Relaxed structures from a DFT study of Ru on Mo's site at the 1/2⟨111⟩ screw dislocation in Mo (Im-3m)

They can include metastable forms and reference structures, such as a clean host or a free molecule. Learned potentials proposed many of the starting structures, and made any amorphous part.

The defect in the dipole's cell (Mo692Ru), relaxed in PBEsol with the first 510 atoms held:
693
Lattice="26.8772 -24.396 1.3538 26.8772 24.396 -1.3538 0 0 8.1315" pbc="T T T"
Mo 27.551 21.079 -1.038
Mo 37.763 12.198 -0.619
Mo 14.741 12.197 -0.55
Mo 18.612 9.994 -0.378
Mo 33.944 9.976 -0.445
Mo 18.611 14.401 -0.379
Mo 33.944 14.419 -0.445
Mo 18.619 5.584 -0.28
Mo 22.465 7.778 -0.258
Mo 30.125 7.75 -0.296
Mo 26.304 9.98 -0.275
Mo 22.466 12.197 -0.3
Mo 30.128 12.197 -0.337
Mo 26.304 14.414 -0.275
Mo 22.464 16.616 -0.258
Mo 30.125 16.645 -0.294
Mo 30.104 3.303 -0.164
Mo 26.291 5.543 -0.197
Mo 26.291 18.851 -0.195
Mo 30.104 21.093 -0.162
Mo 18.591 1.157 -0.052
Mo 9.552 3.385 -0.087
Mo 22.445 3.35 -0.132
Mo 44.13 5.527 -0.096
Mo 26.25 1.105 -0.048
Mo 26.25 23.29 -0.046
Mo 40.315 3.336 0.076
Mo 9.573 7.785 0.066
Mo 33.864 -3.379 0.217
Mo 18.54 -3.298 0.217
Mo 37.721 -1.165 0.218
Mo 14.756 -1.093 0.219
Mo 40.31 7.77 0.152
Mo 46.767 -3.369 0.291
Mo 13.46 5.582 0.335
Mo 13.452 9.99 0.295
Mo 36.489 9.981 0.348
Mo 36.489 14.414 0.348
Mo 42.921 -1.168 0.367
Mo 4.481 -1.073 0.375
Mo 50.574 -1.123 0.409
Mo 36.49 5.544 0.408
Mo 14.707 -5.544 0.492
Mo 46.715 1.072 0.525
Mo 8.275 1.167 0.533
Mo 17.328 7.789 0.514
Mo 32.672 7.75 0.537
Mo 17.321 12.197 0.467
Mo 32.672 12.197 0.495
Mo 32.671 16.646 0.538
Mo 37.745 -9.991 0.606
Mo 37.737 -5.582 0.565
Mo 21.183 9.991 0.593
Mo 28.854 9.975 0.601
Mo 25.027 12.197 0.622
Mo 21.183 14.403 0.593
Mo 28.854 14.42 0.602
Mo 10.887 -7.77 0.749
Mo 36.44 1.092 0.681
Mo 13.476 1.164 0.683
Mo 32.656 3.297 0.683
Mo 17.332 3.379 0.684
Mo 28.844 5.531 0.683
Mo 21.181 5.573 0.682
Mo 25.023 7.767 0.661
Mo 25.022 16.627 0.661
Mo 21.18 18.821 0.681
Mo 28.843 18.864 0.685
Mo 41.624 -7.786 0.834
Mo 10.882 -3.336 0.824
Mo 28.804 1.088 0.845
Mo 24.998 3.333 0.777
Mo 42.866 3.307 0.773
Mo 8.274 5.585 0.841
Mo 24.997 21.062 0.779
Mo 24.946 -1.106 0.948
Mo 21.143 1.14 0.86
Mo 42.856 7.758 0.922
Mo 7.066 -5.528 0.996
Mo 41.644 -3.385 0.987
Mo 32.605 -1.158 0.952
Mo 17.288 -1.068 1.019
Mo 45.495 -5.585 1.072
Mo 39.037 1.108 1.125
Mo 12.16 3.405 1.129
Mo 39.036 5.555 1.128
Mo 12.16 7.783 1.13
Mo 39.037 9.986 1.128
Mo 49.321 -3.351 1.222
Mo 7.031 -1.067 1.238
Mo 17.254 -5.528 1.26
Mo 36.428 -3.385 1.264
Mo 45.468 -1.158 1.301
Mo 35.217 7.758 1.334
Mo 16.033 9.992 1.327
Mo 35.216 12.198 1.302
Mo 16.033 14.403 1.326
Mo 35.217 16.638 1.335
Mo 36.449 -7.785 1.418
Mo 13.438 -3.337 1.432
Mo 3.176 1.141 1.397
Mo 49.269 1.088 1.41
Mo 16.046 5.584 1.418
Mo 31.4 9.973 1.448
Mo 31.4 14.422 1.449
Mo 13.434 -12.198 1.52
Mo 13.433 -7.771 1.506
Mo 35.207 3.307 1.482
Mo 31.394 5.524 1.536
Mo 19.9 7.787 1.502
Mo 23.747 9.985 1.53
Mo 19.897 12.197 1.456
Mo 27.58 12.197 1.513
Mo 23.747 14.409 1.53
Mo 19.899 16.607 1.502
Mo 31.394 18.871 1.538
Mo 40.328 -9.991 1.648
Mo 41.633 1.091 1.572
Mo 10.846 1.166 1.581
Mo 45.417 3.297 1.571
Mo 6.988 3.379 1.576
Mo 19.891 3.368 1.649
Mo 23.737 5.558 1.61
Mo 27.576 7.757 1.552
Mo 27.576 16.637 1.553
Mo 23.736 18.836 1.611
Mo 40.336 -5.583 1.687
Mo 31.358 1.073 1.729
Mo 16.045 1.166 1.726
Mo 27.551 3.316 1.671
Mo 27.551 21.079 1.672
Mo 27.5 -23.273 1.845
Mo 9.613 -5.544 1.763
Mo 27.5 -1.123 1.845
Mo 23.697 1.122 1.766
Mo 41.583 5.543 1.848
Mo 44.204 -7.79 1.866
Mo 35.151 -1.167 1.885
Mo 19.838 -1.074 1.882
Mo 10.861 5.582 1.923
Mo 41.585 9.981 1.909
Mo 44.208 -3.379 2.035
Mo 5.78 -3.297 2.04
Mo 40.35 -1.167 2.029
Mo 9.564 -1.092 2.039
Mo 15.989 -3.308 2.129
Mo 37.763 7.77 2.105
Mo 37.763 12.198 2.091
Mo 35.15 -5.585 2.193
Mo 1.927 -1.089 2.201
Mo 48.02 -1.142 2.214
Mo 37.759 3.336 2.178
Mo 14.747 7.785 2.193
Mo 14.741 12.197 2.161
Mo 15.98 -7.759 2.277
Mo 51.823 1.105 2.303
Mo 5.729 1.157 2.31
Mo 14.768 3.384 2.347
Mo 18.612 9.994 2.332
Mo 33.944 9.976 2.265
Mo 18.611 14.401 2.332
Mo 33.944 14.419 2.266
Mo 44.165 1.067 2.373
Mo 33.943 5.527 2.351
Mo 18.619 5.584 2.431
Mo 30.125 7.75 2.415
Mo 26.304 9.98 2.436
Mo 22.466 12.197 2.411
Mo 30.128 12.197 2.373
Mo 26.304 14.414 2.436
Mo 30.125 16.645 2.417
Mo 39.037 -12.198 2.483
Mo 12.16 -9.986 2.483
Mo 39.036 -7.784 2.481
Mo 12.16 -5.555 2.483
Mo 39.037 -3.406 2.482
Mo 12.159 -1.109 2.486
Mo 30.104 3.303 2.546
Mo 26.291 5.543 2.514
Mo 22.465 7.778 2.452
Mo 22.464 16.616 2.452
Mo 26.291 18.851 2.515
Mo 30.104 21.093 2.549
Mo 33.908 1.067 2.592
Mo 9.552 3.385 2.624
Mo 22.445 3.35 2.579
Mo 44.13 5.527 2.615
Mo 26.25 1.105 2.663
Mo 18.591 1.157 2.659
Mo 26.25 23.29 2.665
Mo 42.922 -5.586 2.769
Mo 8.331 -3.307 2.838
Mo 22.392 -1.089 2.766
Mo 30.053 -1.141 2.751
Mo 40.315 3.336 2.786
Mo 9.573 7.785 2.777
Mo 33.864 -3.379 2.928
Mo 18.54 -3.298 2.928
Mo 37.721 -1.165 2.929
Mo 14.756 -1.093 2.93
Mo 40.31 7.77 2.862
Mo 46.767 -3.369 3.001
Mo 13.46 5.582 3.046
Mo 13.452 9.99 3.005
Mo 42.921 -1.168 3.078
Mo 4.481 -1.073 3.086
Mo 50.574 -1.123 3.12
Mo 36.49 5.544 3.118
Mo 36.489 9.981 3.058
Mo 36.489 14.414 3.059
Mo 14.707 -5.544 3.203
Mo 46.715 1.072 3.236
Mo 8.275 1.167 3.243
Mo 17.328 7.789 3.224
Mo 32.672 7.75 3.247
Mo 17.321 12.197 3.178
Mo 32.672 12.197 3.205
Mo 32.671 16.646 3.249
Mo 37.745 -14.406 3.317
Mo 14.708 -9.982 3.263
Mo 37.745 -9.991 3.316
Mo 37.737 -5.582 3.276
Mo 21.183 9.991 3.303
Mo 28.854 9.975 3.312
Mo 25.027 12.197 3.332
Mo 21.183 14.403 3.303
Mo 28.854 14.42 3.313
Mo 36.441 1.092 3.392
Mo 13.476 1.164 3.394
Mo 32.656 3.297 3.394
Mo 17.332 3.379 3.394
Mo 28.844 5.531 3.393
Mo 21.181 5.573 3.393
Mo 25.023 7.767 3.371
Mo 25.022 16.627 3.372
Mo 21.18 18.821 3.392
Mo 28.844 18.864 3.396
Mo 10.887 -7.77 3.459
Mo 41.624 -7.786 3.545
Mo 10.882 -3.336 3.535
Mo 24.998 3.333 3.488
Mo 42.866 3.307 3.483
Mo 24.997 21.062 3.489
Mo 21.143 1.14 3.571
Mo 28.804 1.088 3.556
Mo 8.274 5.585 3.552
Mo 42.856 7.758 3.633
Mo 7.066 -5.528 3.707
Mo 41.644 -3.385 3.697
Mo 32.605 -1.158 3.663
Mo 17.288 -1.068 3.73
Mo 24.946 -1.106 3.658
Mo 45.495 -5.585 3.782
Mo 39.037 1.108 3.835
Mo 12.16 3.405 3.839
Mo 39.036 5.555 3.839
Mo 12.16 7.783 3.84
Mo 39.037 9.986 3.839
Mo 49.321 -3.351 3.932
Mo 7.031 -1.067 3.949
Mo 17.254 -5.528 3.97
Mo 36.429 -3.385 3.975
Mo 45.468 -1.158 4.011
Mo 35.217 7.758 4.045
Mo 16.033 9.992 4.037
Mo 35.216 12.198 4.013
Mo 16.033 14.403 4.036
Mo 35.217 16.638 4.045
Mo 36.449 -7.785 4.129
Mo 13.438 -3.337 4.143
Mo 3.176 1.141 4.108
Mo 49.269 1.088 4.12
Mo 16.046 5.584 4.129
Mo 13.434 -12.198 4.23
Mo 13.433 -7.771 4.217
Mo 35.207 3.307 4.193
Mo 31.394 5.524 4.246
Mo 19.9 7.787 4.213
Mo 23.747 9.985 4.24
Mo 31.4 9.973 4.158
Mo 19.897 12.197 4.166
Mo 27.58 12.197 4.223
Mo 23.747 14.409 4.24
Mo 31.4 14.422 4.159
Mo 19.899 16.607 4.212
Mo 31.394 18.871 4.248
Mo 41.633 1.091 4.283
Mo 10.846 1.166 4.292
Mo 45.417 3.297 4.281
Mo 6.988 3.379 4.286
Mo 23.737 5.558 4.321
Mo 27.576 7.757 4.262
Mo 27.576 16.637 4.264
Mo 23.736 18.836 4.321
Mo 40.328 -9.991 4.359
Mo 40.336 -5.583 4.398
Mo 31.358 1.073 4.439
Mo 16.045 1.166 4.437
Mo 27.551 3.316 4.381
Mo 19.891 3.368 4.359
Mo 27.551 21.079 4.383
Mo 9.613 -5.544 4.473
Mo 23.697 1.122 4.476
Mo 27.5 -23.273 4.556
Mo 44.204 -7.79 4.576
Mo 35.151 -1.167 4.596
Mo 19.838 -1.074 4.593
Mo 27.5 -1.123 4.556
Mo 41.583 5.543 4.558
Mo 10.861 5.582 4.634
Mo 41.585 9.981 4.619
Mo 44.209 -3.379 4.746
Mo 40.351 -1.167 4.739
Mo 9.564 -1.092 4.749
Mo 5.78 -3.298 4.751
Mo 15.989 -3.308 4.839
Mo 37.763 7.77 4.815
Mo 37.763 12.198 4.802
Mo 35.15 -5.585 4.903
Mo 1.927 -1.089 4.911
Mo 48.02 -1.142 4.924
Mo 37.759 3.336 4.889
Mo 14.747 7.785 4.903
Mo 14.741 12.197 4.871
Mo 15.98 -7.759 4.987
Mo 51.823 1.105 5.013
Mo 5.729 1.157 5.021
Mo 18.612 9.994 5.043
Mo 33.944 9.976 4.976
Mo 18.611 14.401 5.042
Mo 33.944 14.419 4.976
Mo 44.165 1.067 5.083
Mo 14.768 3.384 5.058
Mo 33.943 5.527 5.062
Mo 18.619 5.584 5.141
Mo 30.125 7.75 5.125
Mo 26.304 9.98 5.146
Mo 22.466 12.197 5.121
Mo 30.128 12.197 5.084
Mo 26.304 14.414 5.146
Mo 30.125 16.645 5.127
Mo 39.037 -12.198 5.193
Mo 12.16 -9.986 5.193
Mo 39.036 -7.784 5.192
Mo 12.16 -5.555 5.193
Mo 39.037 -3.406 5.193
Mo 12.159 -1.109 5.196
Mo 26.291 5.543 5.224
Mo 22.465 7.778 5.163
Mo 22.464 16.616 5.163
Mo 26.291 18.851 5.226
Mo 33.908 1.067 5.302
Mo 30.104 3.303 5.257
Mo 9.552 3.385 5.334
Mo 22.445 3.35 5.289
Mo 44.13 5.527 5.325
Mo 30.104 21.093 5.259
Mo 26.25 1.105 5.373
Mo 18.591 1.157 5.369
Mo 26.25 23.29 5.375
Mo 42.922 -5.586 5.48
Mo 8.331 -3.307 5.549
Mo 22.392 -1.089 5.476
Mo 30.053 -1.141 5.462
Mo 40.315 3.336 5.497
Mo 9.573 7.785 5.487
Mo 33.864 -3.379 5.638
Mo 18.54 -3.298 5.638
Mo 37.721 -1.164 5.639
Mo 14.756 -1.093 5.64
Mo 40.31 7.77 5.573
Mo 46.767 -3.369 5.712
Mo 13.452 9.99 5.716
Mo 42.921 -1.168 5.788
Mo 4.481 -1.073 5.796
Mo 50.574 -1.123 5.83
Mo 36.49 5.544 5.829
Mo 13.46 5.582 5.756
Mo 36.489 9.981 5.769
Mo 36.489 14.414 5.769
Mo 14.707 -5.544 5.913
Mo 46.715 1.072 5.946
Mo 17.328 7.789 5.935
Mo 17.321 12.197 5.888
Mo 32.672 12.197 5.916
Mo 37.745 -14.406 6.027
Mo 14.708 -9.982 5.973
Mo 37.745 -9.991 6.027
Mo 37.737 -5.582 5.986
Mo 8.275 1.167 5.954
Mo 32.672 7.75 5.958
Mo 21.183 9.991 6.014
Mo 28.854 9.975 6.022
Mo 25.027 12.197 6.043
Mo 21.183 14.403 6.014
Mo 28.854 14.42 6.024
Mo 32.671 16.646 5.96
Mo 36.44 1.092 6.102
Mo 13.476 1.164 6.105
Mo 32.656 3.297 6.104
Mo 17.332 3.379 6.105
Mo 28.844 5.531 6.104
Mo 21.181 5.573 6.103
Mo 25.023 7.767 6.082
Mo 25.022 16.627 6.083
Mo 21.18 18.821 6.103
Mo 28.844 18.864 6.107
Mo 10.887 -7.77 6.17
Mo 10.882 -3.336 6.245
Mo 24.998 3.333 6.198
Mo 42.866 3.307 6.194
Mo 24.997 21.062 6.2
Mo 41.624 -7.786 6.255
Mo 21.143 1.14 6.281
Mo 28.804 1.088 6.266
Mo 8.274 5.585 6.262
Mo 42.856 7.758 6.343
Mo 7.066 -5.528 6.417
Mo 41.644 -3.385 6.408
Mo 32.605 -1.158 6.374
Mo 17.288 -1.068 6.44
Mo 24.946 -1.106 6.369
Mo 45.495 -5.585 6.493
Mo 39.037 1.108 6.546
Mo 39.036 5.555 6.55
Mo 39.037 9.986 6.549
Mo 49.321 -3.351 6.643
Mo 12.16 3.405 6.55
Mo 12.16 7.783 6.551
Mo 17.254 -5.528 6.681
Mo 36.428 -3.385 6.685
Mo 45.468 -1.158 6.722
Mo 7.031 -1.067 6.659
Mo 16.033 9.992 6.748
Mo 35.216 12.198 6.724
Mo 16.033 14.403 6.747
Mo 36.449 -7.785 6.839
Mo 3.176 1.141 6.819
Mo 49.269 1.088 6.83
Mo 16.046 5.584 6.839
Mo 35.217 7.758 6.756
Mo 35.217 16.638 6.756
Mo 13.434 -12.198 6.941
Mo 13.433 -7.771 6.927
Mo 13.438 -3.337 6.854
Mo 35.207 3.307 6.903
Mo 19.9 7.787 6.924
Mo 31.4 9.973 6.869
Mo 19.897 12.197 6.877
Mo 27.58 12.197 6.934
Mo 31.4 14.422 6.87
Mo 19.899 16.607 6.923
Mo 41.633 1.091 6.994
Mo 10.846 1.166 7.003
Mo 45.417 3.297 6.992
Mo 6.988 3.379 6.997
Mo 31.394 5.524 6.957
Mo 23.737 5.558 7.032
Mo 27.576 7.757 6.973
Mo 23.747 9.985 6.951
Mo 23.747 14.409 6.951
Mo 27.576 16.637 6.974
Mo 23.736 18.836 7.032
Mo 31.394 18.871 6.959
Mo 40.328 -9.991 7.069
Mo 40.336 -5.583 7.108
Mo 31.358 1.073 7.149
Mo 16.045 1.166 7.148
Mo 27.551 3.316 7.092
Mo 19.891 3.368 7.07
Mo 9.613 -5.544 7.184
Mo 23.697 1.122 7.187
Mo 27.5 -23.273 7.266
Mo 44.204 -7.79 7.287
Mo 35.152 -1.167 7.306
Mo 19.838 -1.074 7.304
Mo 27.5 -1.123 7.266
Mo 41.583 5.543 7.269
Mo 10.861 5.582 7.345
Mo 41.585 9.981 7.329
Mo 40.351 -1.167 7.449
Mo 44.209 -3.379 7.457
Mo 5.78 -3.297 7.462
Mo 15.989 -3.308 7.55
Mo 9.564 -1.092 7.46
Mo 37.763 7.77 7.526
Mo 35.15 -5.585 7.614
Mo 1.927 -1.089 7.622
Mo 48.02 -1.142 7.634
Mo 37.759 3.336 7.599
Mo 14.747 7.785 7.614
Mo 15.98 -7.759 7.698
Mo 51.823 1.105 7.724
Mo 5.729 1.157 7.732
Mo 44.165 1.067 7.793
Mo 14.768 3.384 7.769
Mo 33.943 5.527 7.772
Mo 39.037 -12.198 7.903
Mo 12.16 -9.986 7.904
Mo 39.036 -7.784 7.902
Mo 12.16 -5.555 7.904
Mo 39.037 -3.406 7.904
Mo 12.159 -1.109 7.907
Mo 33.908 1.067 8.012
Mo 42.922 -5.586 8.191
Mo 22.392 -1.089 8.187
Mo 30.053 -1.141 8.172
Mo 8.33 -3.307 8.26
Mo 37.745 -14.406 8.737
Mo 14.708 -9.982 8.684
Mo 4.429 3.369 0.609
Mo 46.681 5.525 0.719
Mo 28.752 -3.351 1.032
Mo 24.906 -18.85 1.096
Mo 24.905 -5.546 1.097
Mo 21.092 -3.305 1.065
Mo 32.578 -18.811 1.182
Mo 21.073 -16.645 1.195
Mo 28.736 -16.623 1.155
Mo 24.906 -14.391 1.192
Mo 21.063 -12.198 1.235
Mo 28.703 -12.198 1.218
Mo 24.906 -10.004 1.193
Mo 21.073 -7.752 1.196
Mo 28.735 -7.773 1.155
Mo 32.578 -5.585 1.18
Mo 17.253 -14.42 1.344
Mo 32.583 -14.401 1.279
Mo 17.253 -9.977 1.345
Mo 32.583 -9.995 1.279
Mo 36.455 -12.198 1.45
Mo 23.646 -21.078 1.939
Mo 23.646 -3.318 1.941
Mo 27.459 -18.835 2
Mo 27.459 -5.562 2.001
Mo 31.305 -3.37 1.962
Mo 23.622 -16.636 2.059
Mo 31.295 -16.606 2.109
Mo 27.457 -14.424 2.077
Mo 23.602 -12.198 2.094
Mo 27.456 -9.972 2.077
Mo 23.622 -7.761 2.061
Mo 31.295 -7.79 2.109
Mo 19.803 -5.526 2.076
Mo 19.799 -14.422 2.162
Mo 31.297 -12.198 2.156
Mo 19.8 -9.974 2.163
Mo 35.163 -14.404 2.285
Mo 15.982 -12.198 2.309
Mo 35.163 -9.993 2.285
Mo 47.97 3.303 2.419
Mo 26.199 -21.062 2.832
Mo 26.198 -3.334 2.834
Mo 22.353 -18.865 2.926
Mo 30.017 -18.822 2.929
Mo 26.174 -16.621 2.949
Mo 30.016 -5.574 2.928
Mo 22.353 -5.531 2.929
Mo 22.348 -14.417 3.009
Mo 30.008 -14.401 3.019
Ru 26.175 -12.198 2.991
Mo 22.348 -9.979 3.01
Mo 30.008 -9.995 3.019
Mo 26.174 -7.774 2.95
Mo 18.525 -16.647 3.072
Mo 33.869 -16.606 3.099
Mo 18.525 -12.198 3.116
Mo 33.876 -12.198 3.144
Mo 18.525 -7.751 3.074
Mo 33.868 -7.79 3.097
Mo 4.429 3.369 3.32
Mo 46.68 5.525 3.43
Mo 28.752 -21.045 3.743
Mo 28.751 -3.351 3.743
Mo 24.906 -18.849 3.806
Mo 24.906 -5.547 3.808
Mo 21.093 -3.305 3.775
Mo 32.578 -18.81 3.892
Mo 21.073 -16.644 3.905
Mo 28.731 -16.615 3.868
Mo 24.884 -14.428 3.891
Mo 21.072 -12.198 3.947
Mo 28.748 -12.198 3.917
Mo 24.884 -9.967 3.891
Mo 21.073 -7.753 3.907
Mo 28.73 -7.782 3.868
Mo 32.577 -5.585 3.89
Mo 32.583 -14.401 3.99
Mo 32.582 -9.995 3.989
Mo 17.254 -14.42 4.055
Mo 17.254 -9.977 4.056
Mo 36.455 -12.198 4.161
Mo 23.645 -21.079 4.649
Mo 27.46 -18.835 4.71
Mo 27.459 -5.561 4.711
Mo 31.305 -3.369 4.673
Mo 23.645 -3.317 4.651
Mo 23.617 -16.644 4.772
Mo 31.295 -16.607 4.819
Mo 27.435 -14.386 4.775
Mo 23.644 -12.198 4.792
Mo 27.435 -10.01 4.775
Mo 23.617 -7.752 4.773
Mo 31.295 -7.789 4.819
Mo 19.803 -5.526 4.786
Mo 19.798 -14.422 4.873
Mo 31.308 -12.198 4.87
Mo 19.799 -9.975 4.874
Mo 35.163 -14.403 4.996
Mo 15.982 -12.198 5.019
Mo 35.163 -9.993 4.995
Mo 47.97 3.304 5.129
Mo 26.199 -21.061 5.542
Mo 26.198 -3.335 5.544
Mo 22.355 -18.862 5.637
Mo 30.016 -18.82 5.639
Mo 30.015 -5.576 5.639
Mo 22.354 -5.535 5.64
Mo 26.174 -16.625 5.659
Mo 22.345 -14.419 5.719
Mo 30.011 -14.403 5.728
Mo 26.171 -12.198 5.71
Mo 22.345 -9.977 5.72
Mo 30.01 -9.993 5.728
Mo 26.174 -7.771 5.66
Mo 18.526 -16.646 5.783
Mo 33.869 -16.606 5.809
Mo 18.527 -12.198 5.826
Mo 18.526 -7.751 5.784
Mo 33.868 -7.791 5.807
Mo 33.871 -12.198 5.856
Mo 4.429 3.37 6.031
Mo 46.681 5.525 6.14
Mo 28.752 -21.044 6.453
Mo 24.906 -18.851 6.517
Mo 24.906 -5.545 6.519
Mo 28.751 -3.351 6.453
Mo 21.093 -3.305 6.486
Mo 32.578 -18.811 6.603
Mo 21.072 -16.645 6.616
Mo 28.726 -16.607 6.574
Mo 24.895 -14.411 6.594
Mo 28.727 -12.198 6.62
Mo 24.895 -9.985 6.595
Mo 21.072 -7.751 6.618
Mo 28.726 -7.789 6.574
Mo 32.577 -5.585 6.601
Mo 32.585 -14.402 6.701
Mo 21.081 -12.198 6.653
Mo 32.584 -9.995 6.701
Mo 17.254 -14.42 6.766
Mo 17.254 -9.977 6.766
Mo 36.454 -12.198 6.871
Mo 23.646 -21.079 7.36
Mo 27.46 -18.836 7.42
Mo 27.46 -5.56 7.421
Mo 31.305 -3.37 7.383
Mo 23.646 -3.318 7.362
Mo 23.626 -16.628 7.485
Mo 31.297 -16.607 7.529
Mo 27.448 -14.406 7.504
Mo 23.621 -12.198 7.522
Mo 27.447 -9.989 7.505
Mo 23.626 -7.768 7.486
Mo 31.296 -7.788 7.529
Mo 19.803 -5.526 7.496
Mo 19.797 -14.423 7.583
Mo 31.288 -12.198 7.582
Mo 19.798 -9.974 7.584
Mo 35.163 -14.404 7.706
Mo 15.982 -12.198 7.73
Mo 35.162 -9.993 7.705
Mo 47.97 3.303 7.84
Mo 26.2 -21.061 8.253
Mo 22.354 -18.864 8.347
Mo 30.015 -18.818 8.349
Mo 30.014 -5.578 8.349
Mo 22.353 -5.533 8.35
Mo 26.199 -3.335 8.255
Mo 26.174 -16.624 8.371
Mo 22.345 -14.419 8.431
Mo 30.011 -14.403 8.44
Mo 26.171 -12.198 8.401
Mo 22.345 -9.977 8.432
Mo 30.01 -9.994 8.441
Mo 26.174 -7.771 8.372
Mo 18.526 -16.646 8.493
Mo 33.868 -16.606 8.52
Mo 18.529 -12.198 8.536
Mo 18.526 -7.752 8.495
Mo 33.868 -7.79 8.518
Mo 33.874 -12.198 8.565
Mo 28.753 -21.045 9.164
